Relaxed point defects in Bi2O2Se (I4/mmm)

Each is one defect in a periodic cell, named by the atoms that it adds and removes. Nearby atoms may have rearranged, and its site needn't be the most stable one. Unless it was free, the lattice is the bulk crystal's, which may come from another functional.

F in place of one O atom (Bi24FO23Se12, charge -1), loosely relaxed in HSE06:
60
Lattice="7.7855 -7.7855 0 9.7318 1.9464 -6.1434 9.7318 1.9464 6.1434" pbc="T T T"
Bi 15.986 -3.993 -4.445
Bi 11.725 -0.009 -4.302
O 11.766 -5.857 -3.095
O 15.72 -5.875 -3.093
O 9.803 -3.937 -3.068
O 13.658 -3.915 -3.053
O 21.397 -3.886 -3.072
O 11.731 -1.952 -3.113
O 15.689 -1.921 -3.077
O 19.335 -1.941 -3.084
O 5.912 -0.003 -3.083
O 13.643 0.013 -3.111
O 11.578 1.943 -3.072
O 9.769 -0.106 -3.045
F 17.468 -3.896 -2.117
Bi 13.739 -5.824 -1.893
Bi 13.686 -2.06 -1.871
Bi 21.315 -2 -1.882
Bi 13.612 2.039 -1.869
Bi 9.826 -5.884 -1.795
Bi 9.8 -2.075 -1.829
Bi 5.764 -1.891 -1.808
Bi 17.479 2.059 -1.846
Bi 17.495 -1.655 -1.681
Bi 9.777 1.634 -1.67
Se 7.816 -3.914 -0.063
Se 23.312 -3.895 -0.109
Se 11.75 -3.817 -0.07
Se 3.962 -0.04 -0.125
Se 7.821 -0.019 -0.01
Se 11.687 -0.001 0.032
Se 15.586 0.023 0.03
Se 19.487 0.045 -0.013
Se 19.589 -3.911 0.196
Se 15.459 -3.823 0.198
Bi 9.35 -5.811 1.704
Bi 13.548 -5.788 1.78
Bi 5.819 -1.961 1.836
Bi 13.673 -1.997 1.758
Bi 21.493 -2.006 1.786
Bi 9.73 -1.874 1.829
Bi 17.539 1.838 1.827
Bi 13.58 1.976 1.768
Bi 17.524 -5.787 1.87
Bi 17.517 -2.002 1.871
O 13.551 -3.878 3.041
O 5.823 0.015 3.027
O 9.707 0.045 3.041
O 17.563 -0.042 3.046
O 15.527 -5.794 3.068
O 17.523 -3.889 3.123
O 15.558 -1.957 3.081
O 11.623 -1.949 3.077
O 7.78 -1.847 3.092
O 13.626 0.009 3.051
O 11.701 1.966 3.077
Bi 15.491 -3.859 4.347
Bi 11.76 -0.075 4.334
Se 13.593 -1.859 6.034
Se 17.513 -5.803 6.059

Si in place of one Bi atom (Bi23O24Se12Si, charge -1), loosely relaxed in r2SCAN:
60
Lattice="7.7855 -7.7855 0 9.7318 1.9464 -6.1434 9.7318 1.9464 6.1434" pbc="T T T"
Se 13.625 -1.948 -5.972
Bi 15.514 -3.832 -4.355
Bi 11.716 -0.056 -4.348
O 15.872 -5.83 -3.146
O 15.589 -1.971 -3.057
O 7.785 -1.916 -3.051
O 11.65 -1.916 -3.052
O 11.385 1.946 -3.142
O 11.671 -5.819 -3.022
O 17.53 -4.052 -3.006
O 9.722 -3.862 -3.004
O 13.655 -3.935 -3.023
O 21.403 -3.923 -3.01
O 19.464 -1.969 -3.042
O 5.848 0.034 -3.014
O 13.59 0.034 -3.034
O 17.52 -0.035 -3.016
O 9.719 0.165 -3.004
O 15.571 1.919 -3.032
Si 17.519 -5.834 -2.573
Bi 9.622 -5.922 -1.82
Bi 5.833 -1.955 -1.805
Bi 13.624 -1.955 -1.767
Bi 17.511 -1.979 -1.781
Bi 9.729 -1.918 -1.776
Bi 21.428 -1.943 -1.793
Bi 17.621 2.013 -1.819
Bi 13.484 -5.782 -1.696
Bi 13.766 1.865 -1.698
Se 11.732 -3.908 -0.092
Se 15.512 0.025 -0.097
Se 15.487 -3.754 0.021
Se 11.773 -0.116 0.013
Se 7.786 -3.882 0.121
Se 23.326 -3.897 0.081
Se 19.549 -3.767 0.095
Se 7.69 -0.126 0.058
Se 3.926 0.023 0.093
Se 19.474 -0.012 0.103
Bi 9.722 1.941 0.191
Bi 9.772 -5.824 1.847
Bi 5.866 -1.952 1.831
Bi 21.367 -1.94 1.841
Bi 17.472 1.938 1.844
Bi 13.658 -5.859 1.911
Bi 17.546 -2.007 1.88
Bi 9.704 -1.897 1.89
Bi 13.625 -1.944 1.872
Bi 13.568 1.972 1.906
O 13.607 -3.885 3.083
O 17.511 -3.802 3.123
O 11.69 -1.966 3.11
O 15.564 -1.926 3.107
O 9.734 -0.104 3.137
O 13.645 0 3.085
O 15.447 -5.851 3.182
O 11.782 1.946 3.171
Bi 15.657 -3.98 4.295
Bi 11.596 0.075 4.299
Se 17.519 -5.836 6.024

Si in place of one Bi atom (Bi23O24Se12Si, charge +1), loosely relaxed in r2SCAN:
60
Lattice="7.7855 -7.7855 0 9.7318 1.9464 -6.1434 9.7318 1.9464 6.1434" pbc="T T T"
Se 13.624 -1.937 -6.115
Se 9.732 1.944 -5.872
Bi 15.433 -3.781 -4.394
Bi 11.799 -0.12 -4.389
Si 17.517 -5.836 -3.349
O 15.791 -5.825 -3.221
O 17.532 -4.114 -3.177
O 9.724 0.235 -3.159
O 11.461 1.944 -3.228
O 15.597 -1.984 -3.059
O 19.446 -1.987 -3.057
O 7.801 -1.908 -3.06
O 11.644 -1.918 -3.058
O 11.665 -5.838 -2.994
O 9.721 -3.878 -2.966
O 13.636 -3.928 -3.038
O 21.385 -3.933 -3.028
O 5.862 0.037 -3.033
O 13.609 0.023 -3.039
O 17.523 -0.023 -2.972
O 15.582 1.947 -3.008
Bi 9.726 -5.834 -1.788
Bi 13.634 -5.838 -1.777
Bi 5.834 -1.954 -1.786
Bi 13.627 -1.957 -1.808
Bi 17.522 -2.029 -1.805
Bi 21.414 -1.954 -1.78
Bi 9.719 -1.877 -1.802
Bi 13.63 1.917 -1.775
Bi 17.526 1.927 -1.794
Se 11.716 -3.859 -0.031
Se 23.293 -3.918 -0.001
Se 7.797 -3.79 0.023
Se 19.441 -0.068 0.023
Se 3.981 0.02 -0.004
Se 15.533 -0.005 -0.045
Se 15.551 -3.838 0.132
Se 11.712 -0.038 0.14
Se 19.493 -3.861 0.213
Se 7.772 -0.023 0.204
Bi 9.72 1.943 1.689
Bi 13.681 -5.843 1.845
Bi 9.855 -5.745 1.77
Bi 17.512 -2.006 1.842
Bi 21.302 -2.012 1.821
Bi 5.937 -1.876 1.804
Bi 9.726 -1.892 1.836
Bi 13.608 -1.946 1.806
Bi 17.382 1.852 1.755
Bi 13.541 1.958 1.847
O 15.59 -5.841 3.121
O 13.618 -3.903 3.107
O 17.513 -3.9 3.096
O 11.672 -1.963 3.142
O 15.57 -1.938 3.135
O 9.735 0.011 3.087
O 13.621 0.009 3.105
O 11.653 1.949 3.134
Bi 15.558 -3.891 4.303
Bi 11.688 -0.016 4.306

Si in place of one Bi atom (Bi23O24Se12Si, atomic moments summing to 0.5 μB), loosely relaxed in r2SCAN:
60
Lattice="7.7855 -7.7855 0 9.7318 1.9464 -6.1434 9.7318 1.9464 6.1434" pbc="T T T"
Se 13.631 -1.939 -6.057
Bi 15.488 -3.838 -4.395
Bi 11.722 -0.074 -4.381
O 15.831 -5.825 -3.162
O 11.426 1.941 -3.158
O 17.538 -4.088 -3.067
O 13.658 -3.929 -3.053
O 15.601 -1.991 -3.079
O 19.448 -2 -3.061
O 7.802 -1.889 -3.059
O 11.641 -1.906 -3.075
O 13.582 0.026 -3.059
O 9.72 0.201 -3.069
O 11.683 -5.834 -3.034
O 9.708 -3.861 -3.001
O 21.368 -3.941 -3.028
O 5.881 0.047 -3.029
O 17.536 -0.038 -3.01
O 15.56 1.94 -3.039
Si 9.733 1.947 -2.65
Bi 9.661 -5.896 -1.818
Bi 13.558 -5.808 -1.753
Bi 5.823 -1.964 -1.82
Bi 13.631 -1.965 -1.827
Bi 17.508 -2.012 -1.803
Bi 9.734 -1.92 -1.788
Bi 21.434 -1.944 -1.816
Bi 13.672 1.873 -1.765
Bi 17.584 1.981 -1.819
Se 11.74 -3.865 -0.096
Se 15.504 0.006 -0.099
Se 23.343 -3.891 0.014
Se 7.796 -3.846 0.033
Se 3.934 0.024 -0.007
Se 19.462 -0.016 0.033
Se 15.561 -3.846 0.118
Se 11.692 -0.002 0.131
Se 19.485 -3.835 0.201
Se 7.761 -0.033 0.194
Bi 9.734 1.924 1.418
Bi 13.631 -5.861 1.847
Bi 9.767 -5.823 1.811
Bi 17.516 -1.97 1.837
Bi 21.314 -1.987 1.808
Bi 5.916 -1.907 1.804
Bi 9.718 -1.929 1.837
Bi 13.618 -1.942 1.816
Bi 17.476 1.932 1.812
Bi 13.596 1.963 1.839
O 17.51 -3.878 3.039
O 9.736 -0.009 3.036
O 15.545 -5.848 3.074
O 13.596 -3.904 3.069
O 11.671 -1.973 3.119
O 15.572 -1.925 3.113
O 13.649 0.018 3.078
O 11.693 1.947 3.075
Bi 15.618 -3.956 4.284
Bi 11.637 0.043 4.286
Se 17.521 -5.831 5.978

Si in place of one Bi atom (Bi23O24Se12Si, charge +1), relaxed in HSE06:
60
Lattice="7.7855 -7.7855 0 9.7318 1.9464 -6.1434 9.7318 1.9464 6.1434" pbc="T T T"
Se 17.525 -5.832 -6.014
Bi 15.417 -3.793 -4.366
Bi 11.784 -0.126 -4.345
Si 17.524 -5.822 -3.468
O 15.816 -5.816 -3.322
O 17.534 -4.114 -3.28
O 9.731 0.26 -3.27
O 11.451 1.958 -3.33
O 15.61 -1.992 -3.067
O 11.641 -1.907 -3.051
O 11.644 -5.826 -2.985
O 9.712 -3.89 -2.959
O 13.654 -3.919 -3.038
O 21.385 -3.938 -3.024
O 19.453 -2.003 -3.048
O 7.798 -1.877 -3.049
O 5.874 0.049 -3.017
O 13.587 0.019 -3.035
O 17.527 -0.024 -2.969
O 15.599 1.936 -3.003
Bi 9.677 -5.883 -1.773
Bi 13.497 -5.874 -1.755
Bi 5.827 -1.975 -1.796
Bi 9.668 -2.011 -1.785
Bi 13.624 -1.967 -1.849
Bi 21.428 -1.958 -1.784
Bi 17.561 -1.947 -1.822
Bi 13.754 1.912 -1.757
Bi 17.568 1.948 -1.767
Se 23.267 -3.935 -0.056
Se 15.507 0.003 -0.059
Se 11.735 -3.83 -0.031
Se 7.833 -3.722 -0.03
Se 19.44 -0.106 -0.027
Se 4.016 0.085 -0.049
Se 15.587 -3.856 0.256
Se 19.487 -3.849 0.306
Se 7.774 -0.012 0.306
Se 11.687 -0.004 0.275
Bi 9.704 1.927 1.704
Bi 9.887 -5.744 1.781
Bi 17.452 -2.082 1.817
Bi 21.246 -2.034 1.811
Bi 5.983 -1.868 1.793
Bi 13.604 -1.947 1.811
Bi 9.774 -1.838 1.829
Bi 17.372 1.86 1.792
Bi 13.729 -5.821 1.86
Bi 13.475 1.916 1.85
O 13.618 -3.896 3.114
O 17.502 -3.887 3.133
O 15.56 -1.936 3.145
O 9.738 0.001 3.129
O 13.623 0.011 3.115
O 15.58 -5.843 3.17
O 11.687 -1.97 3.153
O 11.655 1.942 3.178
Bi 15.534 -3.885 4.348
Bi 11.706 -0.042 4.354
Se 13.639 -1.919 6.116

Si in place of one Bi atom (Bi23O24Se12Si, charge -1), relaxed in HSE06:
60
Lattice="7.7855 -7.7855 0 9.7318 1.9464 -6.1434 9.7318 1.9464 6.1434" pbc="T T T"
Se 13.621 -1.953 -5.955
Bi 15.495 -3.817 -4.34
Bi 11.723 -0.076 -4.33
O 15.891 -5.829 -3.194
O 11.365 1.946 -3.184
O 15.594 -1.971 -3.058
O 11.644 -1.915 -3.055
O 11.665 -5.819 -3.023
O 17.536 -4.047 -3.009
O 9.715 -3.857 -3.009
O 13.657 -3.937 -3.017
O 21.4 -3.913 -3.016
O 19.465 -1.972 -3.038
O 7.785 -1.909 -3.045
O 5.853 0.024 -3.022
O 13.586 0.038 -3.031
O 17.523 -0.038 -3.021
O 9.717 0.161 -3.009
O 15.574 1.915 -3.03
Si 17.518 -5.834 -2.618
Bi 9.611 -5.933 -1.8
Bi 13.623 -1.962 -1.759
Bi 17.512 -1.973 -1.792
Bi 21.424 -1.956 -1.805
Bi 5.839 -1.94 -1.816
Bi 9.729 -1.928 -1.782
Bi 17.634 2.021 -1.8
Bi 13.423 -5.762 -1.665
Bi 13.815 1.832 -1.669
Se 11.755 -3.905 -0.132
Se 15.49 0.029 -0.134
Se 15.481 -3.752 0.019
Se 11.786 -0.108 0.008
Se 7.784 -3.872 0.109
Se 23.334 -3.9 0.071
Se 19.537 -3.738 0.109
Se 7.707 -0.149 0.062
Se 3.922 0.038 0.071
Se 19.496 -0.022 0.097
Bi 9.723 1.935 0.13
Bi 5.875 -1.959 1.828
Bi 21.35 -1.933 1.838
Bi 13.649 -5.866 1.934
Bi 9.771 -5.822 1.867
Bi 17.544 -2.02 1.885
Bi 9.697 -1.885 1.898
Bi 13.629 -1.941 1.901
Bi 17.47 1.942 1.865
Bi 13.574 1.978 1.921
O 13.606 -3.884 3.084
O 17.507 -3.797 3.141
O 11.699 -1.972 3.116
O 15.56 -1.918 3.114
O 13.647 0.005 3.085
O 15.434 -5.85 3.208
O 9.741 -0.113 3.161
O 11.795 1.941 3.194
Bi 15.651 -3.977 4.307
Bi 11.601 0.066 4.314
Se 17.519 -5.836 5.983

Si in place of one Bi atom (Bi23O24Se12Si, atomic moments summing to 0.7 μB), relaxed in HSE06:
60
Lattice="7.7855 -7.7855 0 9.7318 1.9464 -6.1434 9.7318 1.9464 6.1434" pbc="T T T"
Se 9.732 1.941 -6.056
Bi 15.43 -3.773 -4.357
Bi 11.796 -0.13 -4.347
Si 17.518 -5.835 -3.517
O 15.813 -5.834 -3.353
O 11.442 1.95 -3.359
O 17.523 -4.132 -3.317
O 9.731 0.252 -3.311
O 15.602 -1.983 -3.067
O 11.644 -1.92 -3.053
O 11.66 -5.83 -2.983
O 9.718 -3.88 -2.961
O 13.652 -3.921 -3.035
O 21.381 -3.945 -3.025
O 19.448 -2.011 -3.031
O 7.802 -1.886 -3.025
O 13.586 0.019 -3.032
O 17.52 -0.018 -2.98
O 5.868 0.051 -3.015
O 15.591 1.935 -3.004
Bi 9.692 -5.871 -1.753
Bi 5.832 -1.963 -1.781
Bi 9.666 -2.025 -1.752
Bi 13.628 -1.957 -1.849
Bi 17.581 -1.881 -1.785
Bi 21.422 -1.936 -1.774
Bi 17.56 1.968 -1.756
Bi 13.493 -5.864 -1.729
Bi 13.769 1.951 -1.735
Se 23.259 -3.976 -0.07
Se 11.759 -3.854 -0.055
Se 7.845 -3.743 -0.052
Se 19.403 -0.131 -0.059
Se 15.498 -0.018 -0.071
Se 4.003 0.07 -0.06
Se 15.59 -3.86 0.28
Se 19.48 -3.866 0.315
Se 7.79 -0.014 0.285
Se 11.669 -0.02 0.286
Bi 9.708 1.942 1.701
Bi 9.877 -5.731 1.786
Bi 17.457 -2.087 1.825
Bi 21.265 -2.02 1.83
Bi 5.964 -1.866 1.806
Bi 13.611 -1.941 1.827
Bi 9.783 -1.808 1.815
Bi 17.364 1.838 1.792
Bi 13.723 -5.806 1.856
Bi 13.492 1.925 1.858
O 13.612 -3.896 3.12
O 9.738 0.008 3.133
O 13.626 0.006 3.124
O 15.587 -5.838 3.163
O 17.508 -3.89 3.151
O 11.689 -1.965 3.155
O 15.556 -1.934 3.156
O 11.661 1.946 3.182
Bi 15.542 -3.879 4.355
Bi 11.71 -0.02 4.357
Se 13.614 -1.954 6.113

Mo in place of one Bi atom (Bi23MoO24Se12, charge +3), loosely relaxed in r2SCAN:
60
Lattice="7.7855 -7.7855 0 9.7318 1.9464 -6.1434 9.7318 1.9464 6.1434" pbc="T T T"
Se 13.632 -1.943 -5.995
Bi 15.507 -3.857 -4.341
Bi 11.695 -0.039 -4.329
O 9.726 -3.91 -3.058
O 13.626 -3.922 -3.068
O 21.385 -3.901 -3.063
O 15.559 -1.953 -3.094
O 19.45 -1.958 -3.079
O 11.675 -1.939 -3.105
O 5.85 0.002 -3.066
O 13.612 0.022 -3.063
O 17.519 0.01 -3.054
O 15.774 -5.859 -3.028
O 17.509 -4.048 -2.96
O 9.723 0.15 -3.003
O 11.472 1.951 -2.977
Mo 9.698 1.92 -2.085
Bi 9.73 -5.86 -1.818
Bi 13.61 -1.964 -1.837
Bi 21.389 -1.977 -1.807
Bi 5.844 -1.949 -1.825
Bi 17.518 1.953 -1.83
Bi 13.599 -5.84 -1.727
Bi 9.761 -1.963 -1.728
Bi 17.478 -1.954 -1.722
Bi 13.628 1.926 -1.719
Se 15.869 -4.189 -0.355
Se 11.399 0.316 -0.352
Se 8.059 0.26 -0.339
Se 19.33 -4.005 -0.194
Se 11.733 -3.843 -0.071
Se 15.534 -0.036 -0.058
Se 23.341 -3.904 0.042
Se 3.941 0.053 0.047
Se 7.838 -3.858 0.088
Se 19.458 0.004 0.073
Bi 9.684 -5.839 1.841
Bi 17.522 -5.833 1.76
Bi 5.792 -1.97 1.838
Bi 21.414 -1.945 1.81
Bi 17.505 1.905 1.802
Bi 13.564 -5.872 1.877
Bi 9.682 -1.993 1.881
Bi 13.617 -1.948 1.939
Bi 17.566 -1.917 1.872
Bi 13.657 1.985 1.873
O 15.554 -5.834 3.079
O 13.618 -3.887 3.084
O 17.519 -3.881 3.06
O 21.387 -3.903 3.052
O 11.669 -1.951 3.112
O 15.572 -1.947 3.114
O 5.854 0.011 3.056
O 9.731 -0.006 3.054
O 13.632 -0.011 3.099
O 17.532 0.004 3.059
O 11.698 1.938 3.089
Bi 15.632 -3.967 4.331
Bi 11.608 0.051 4.334
Se 17.525 -5.829 6.078

Mo in place of one Bi atom (Bi23MoO24Se12, charge +1, atomic moments summing to 1.8 μB), loosely relaxed in r2SCAN:
60
Lattice="7.7855 -7.7855 0 9.7318 1.9464 -6.1434 9.7318 1.9464 6.1434" pbc="T T T"
Se 13.654 -1.882 -6.078
Bi 11.719 -0.102 -4.389
Bi 15.552 -3.99 -4.306
O 13.655 -3.932 -3.051
O 21.396 -3.895 -3.056
O 15.6 -1.987 -3.083
O 19.421 -1.992 -3.071
O 11.678 -1.941 -3.101
O 5.826 0.028 -3.055
O 9.732 0.046 -3.11
O 13.65 -0.007 -3.081
O 15.681 -5.885 -3.029
O 9.726 -3.888 -3.036
O 17.527 -0.021 -3.03
O 11.592 1.896 -3.05
O 17.533 -4.114 -2.874
Mo 9.755 1.751 -2.085
Bi 17.537 1.926 -1.862
Bi 9.721 -5.872 -1.801
Bi 13.666 -5.901 -1.757
Bi 5.813 -1.987 -1.826
Bi 9.748 -1.977 -1.786
Bi 13.63 -2.044 -1.815
Bi 21.39 -1.977 -1.816
Bi 13.639 1.823 -1.772
Bi 17.496 -2.037 -1.748
Se 8.036 0.35 -0.289
Se 11.439 0.359 -0.337
Se 15.493 0.086 -0.056
Se 7.791 -7.697 -0.033
Se 7.801 -3.8 0.025
Se 11.67 -3.728 -0.023
Se 3.933 0.112 0.037
Se 19.451 0.058 0.036
Se 15.544 -3.763 0.057
Se 19.437 -3.8 0.058
Se 23.382 -3.793 0.078
Bi 17.502 -5.817 1.73
Bi 9.704 -2.051 1.85
Bi 5.834 -2.038 1.827
Bi 13.682 -2.023 1.82
Bi 17.554 -1.96 1.84
Bi 21.385 -2.003 1.8
Bi 17.485 1.893 1.775
Bi 9.706 -5.946 1.865
Bi 13.579 -5.866 1.859
Bi 13.633 1.987 1.858
O 5.883 0 3.027
O 9.723 0.019 2.993
O 15.556 -5.823 3.078
O 13.609 -3.885 3.071
O 17.517 -3.86 3.074
O 21.391 -3.89 3.075
O 11.628 -1.96 3.1
O 15.553 -1.938 3.114
O 13.613 0.019 3.068
O 17.495 0.028 3.059
O 11.675 1.954 3.075
Bi 15.609 -3.951 4.338
Bi 11.639 -0.006 4.272

Mo in place of one Bi atom (Bi23MoO24Se12, charge -1, atomic moments summing to 1.9 μB), loosely relaxed in r2SCAN:
60
Lattice="7.7855 -7.7855 0 9.7318 1.9464 -6.1434 9.7318 1.9464 6.1434" pbc="T T T"
Se 17.493 -5.813 -6.139
Se 13.602 -1.923 -6.089
Bi 11.774 -0.073 -4.379
Bi 15.598 -3.949 -4.246
O 11.689 -1.957 -3.091
O 15.598 -1.997 -3.058
O 19.432 -1.961 -3.073
O 7.788 -1.912 -3.055
O 13.65 -0.02 -3.055
O 9.76 0.057 -3.075
O 11.728 1.938 -3.089
O 15.579 1.937 -3.063
O 11.684 -5.845 -3.039
O 17.556 -4.031 -2.968
O 9.73 -3.881 -3.032
O 13.643 -3.922 -3.03
O 21.407 -3.877 -3.046
O 5.832 0.029 -3.025
O 17.527 -0.025 -3.015
O 15.654 -5.881 -2.913
Mo 9.926 1.837 -2.126
Bi 9.717 -5.87 -1.804
Bi 5.835 -1.965 -1.783
Bi 13.666 -1.986 -1.816
Bi 9.774 -1.931 -1.768
Bi 21.414 -1.943 -1.797
Bi 13.64 1.896 -1.768
Bi 17.553 1.945 -1.801
Bi 13.701 -5.872 -1.727
Bi 17.552 -2.02 -1.738
Se 11.337 0.323 -0.363
Se 7.761 -3.862 0.012
Se 23.328 -3.863 0.041
Se 11.635 -3.779 0.025
Se 19.409 -3.834 0.013
Se 3.872 0.048 0.033
Se 15.495 0.044 0.011
Se 19.414 0.009 0.012
Se 15.514 -3.823 0.085
Se 7.699 0.038 0.077
Bi 17.475 -5.827 1.701
Bi 9.776 -5.862 1.815
Bi 5.895 -1.964 1.823
Bi 9.69 -1.988 1.848
Bi 13.695 -2.028 1.822
Bi 21.413 -1.991 1.829
Bi 13.624 -5.88 1.857
Bi 17.547 -1.935 1.852
Bi 13.651 1.979 1.875
Bi 17.524 1.952 1.855
O 9.721 0.021 3.03
O 15.557 -5.828 3.116
O 13.626 -3.87 3.093
O 17.506 -3.882 3.073
O 11.642 -1.94 3.089
O 15.561 -1.936 3.125
O 13.614 0.014 3.073
O 11.657 1.954 3.063
Bi 11.66 0.009 4.289
Bi 15.62 -3.93 4.383

Mo in place of one Bi atom (Bi23MoO24Se12, atomic moments summing to 2.7 μB), loosely relaxed in r2SCAN:
60
Lattice="7.7855 -7.7855 0 9.7318 1.9464 -6.1434 9.7318 1.9464 6.1434" pbc="T T T"
Bi 11.692 -0.136 -4.39
Bi 15.618 -3.983 -4.268
O 15.717 -5.901 -3.069
O 11.682 -5.835 -3.07
O 21.366 -3.887 -3.063
O 11.708 -1.968 -3.093
O 19.424 -1.95 -3.07
O 15.59 -1.944 -3.071
O 9.734 -0.094 -3.089
O 5.844 0.018 -3.064
O 13.634 0 -3.073
O 11.543 1.896 -3.07
O 9.736 -3.889 -3.047
O 13.693 -3.927 -3.044
O 17.519 -3.99 -2.839
Mo 9.754 1.644 -2.044
Bi 17.529 1.937 -1.869
Bi 9.738 -5.891 -1.8
Bi 13.693 -5.92 -1.78
Bi 5.815 -2.004 -1.809
Bi 9.752 -2.002 -1.798
Bi 13.63 -2.041 -1.818
Bi 21.398 -1.971 -1.824
Bi 13.591 1.83 -1.786
Bi 17.506 -2.041 -1.747
Se 11.497 0.341 -0.275
Se 7.964 0.298 -0.222
Se 7.785 -7.691 -0.034
Se 3.897 -3.794 0.025
Se 7.777 -3.781 0.009
Se 11.691 -3.759 -0.005
Se 3.924 0.134 0.005
Se 15.475 0.14 -0.032
Se 19.482 0.1 0.044
Se 23.378 -3.774 0.054
Se 15.547 -3.73 0.09
Se 19.476 -3.74 0.075
Bi 17.498 -5.822 1.693
Bi 13.56 -5.871 1.832
Bi 5.83 -2.012 1.832
Bi 9.705 -2.023 1.838
Bi 13.678 -2.029 1.806
Bi 17.549 -1.983 1.841
Bi 21.408 -2.034 1.788
Bi 17.501 1.857 1.78
Bi 13.636 1.955 1.842
Bi 9.658 -5.931 1.897
O 5.859 0.008 3.032
O 9.725 0.029 2.983
O 15.555 -5.822 3.072
O 13.603 -3.883 3.059
O 17.515 -3.862 3.07
O 7.792 -1.938 3.08
O 11.632 -1.942 3.085
O 15.54 -1.939 3.11
O 13.611 0.027 3.055
O 17.49 -0.004 3.074
O 11.675 1.962 3.072
Bi 15.601 -3.959 4.345
Bi 11.653 -0.012 4.269

Mo in place of one Bi atom (Bi23MoO24Se12, charge +2, atomic moments summing to 1 μB), loosely relaxed in r2SCAN:
60
Lattice="7.7855 -7.7855 0 9.7318 1.9464 -6.1434 9.7318 1.9464 6.1434" pbc="T T T"
Se 13.644 -1.942 -6.065
Bi 15.546 -3.906 -4.336
Bi 11.666 0.006 -4.327
O 13.63 -3.919 -3.085
O 21.399 -3.898 -3.069
O 15.563 -1.966 -3.111
O 7.808 -1.93 -3.093
O 11.677 -1.934 -3.119
O 5.853 0.008 -3.067
O 13.611 0.012 -3.079
O 15.719 -5.845 -3.004
O 17.523 -4.027 -2.983
O 9.734 0.141 -2.99
O 11.54 1.954 -3.001
Mo 9.726 1.941 -1.965
Bi 9.75 -5.835 -1.841
Bi 13.661 -5.829 -1.752
Bi 5.854 -1.951 -1.83
Bi 13.617 -1.963 -1.837
Bi 17.477 -1.987 -1.758
Bi 21.397 -1.966 -1.819
Bi 9.767 -1.922 -1.75
Bi 13.591 1.913 -1.755
Bi 17.501 1.926 -1.841
Se 15.839 -4.156 -0.343
Se 19.273 -4.074 -0.257
Se 8.053 0.252 -0.324
Se 11.429 0.286 -0.349
Se 11.756 -3.812 -0.065
Se 15.513 -0.068 -0.063
Se 23.346 -3.91 0.043
Se 19.457 -0.021 0.049
Se 7.829 -3.85 0.065
Se 3.927 0.029 0.056
Bi 9.682 -5.873 1.831
Bi 17.517 -5.838 1.787
Bi 5.781 -1.994 1.819
Bi 21.438 -1.915 1.804
Bi 17.544 1.976 1.825
Bi 13.563 -5.882 1.859
Bi 9.679 -2.008 1.861
Bi 13.623 -1.946 1.916
Bi 17.569 -1.887 1.858
Bi 13.675 1.99 1.862
O 21.391 -3.891 3.033
O 5.859 0 3.032
O 15.554 -5.841 3.084
O 9.724 -3.905 3.052
O 13.631 -3.888 3.07
O 17.527 -3.877 3.052
O 11.674 -1.95 3.098
O 19.469 -1.957 3.066
O 7.785 -1.945 3.069
O 15.58 -1.944 3.101
O 9.729 -0.012 3.056
O 13.632 -0.006 3.084
O 11.702 1.94 3.087
Bi 15.619 -3.946 4.324
Bi 11.63 0.032 4.329
Se 17.523 -5.837 6.11

Mo in place of one Bi atom (Bi23MoO24Se12, charge +4, atomic moments summing to 0.6 μB), loosely relaxed in r2SCAN:
60
Lattice="7.7855 -7.7855 0 9.7318 1.9464 -6.1434 9.7318 1.9464 6.1434" pbc="T T T"
Se 13.713 -1.913 -5.972
Bi 15.459 -3.834 -4.367
Bi 11.663 -0.086 -4.338
O 15.728 -5.897 -3.11
O 15.572 -1.953 -3.09
O 19.457 -1.989 -3.062
O 11.671 -1.9 -3.071
O 9.673 0.127 -3.085
O 15.582 1.963 -3.051
O 17.484 -4.049 -2.969
O 13.673 -3.918 -3.032
O 21.384 -3.935 -3.036
O 13.625 0.035 -3.037
O 17.529 0.018 -3.05
O 11.406 1.949 -2.953
Mo 9.62 1.883 -2.201
Bi 13.585 -1.979 -1.878
Bi 13.523 -5.811 -1.754
Bi 9.721 -2.075 -1.787
Bi 5.797 -1.967 -1.841
Bi 21.363 -1.99 -1.785
Bi 17.566 1.951 -1.827
Bi 9.689 -5.909 -1.744
Bi 17.43 -1.969 -1.739
Bi 13.766 1.952 -1.731
Se 16.038 -4.265 -0.392
Se 11.071 0.528 -0.394
Se 8.227 0.241 -0.346
Se 11.786 -3.893 -0.073
Se 15.572 -0.043 -0.099
Se 23.345 -3.929 -0.007
Se 4.014 0.053 0.025
Se 7.882 -3.852 0.079
Se 19.557 -3.724 0.141
Se 19.533 0.066 0.124
Bi 21.325 -2.013 1.738
Bi 9.648 -5.869 1.846
Bi 17.511 -5.781 1.82
Bi 5.764 -1.97 1.835
Bi 17.458 1.841 1.772
Bi 13.553 -5.845 1.881
Bi 9.675 -2.026 1.906
Bi 13.61 -1.96 1.942
Bi 17.572 -1.967 1.858
Bi 13.637 2.014 1.874
O 9.752 -0.002 3.043
O 15.543 -5.832 3.099
O 13.618 -3.897 3.062
O 21.429 -3.902 3.063
O 17.506 -3.845 3.117
O 15.542 -1.958 3.101
O 19.461 -1.973 3.077
O 11.673 -1.949 3.109
O 13.618 -0.012 3.078
O 17.538 -0.017 3.055
O 11.716 1.948 3.112
O 15.571 1.924 3.069
Bi 11.624 0.024 4.338
Bi 15.589 -3.949 4.355
Se 17.562 -5.775 6.04
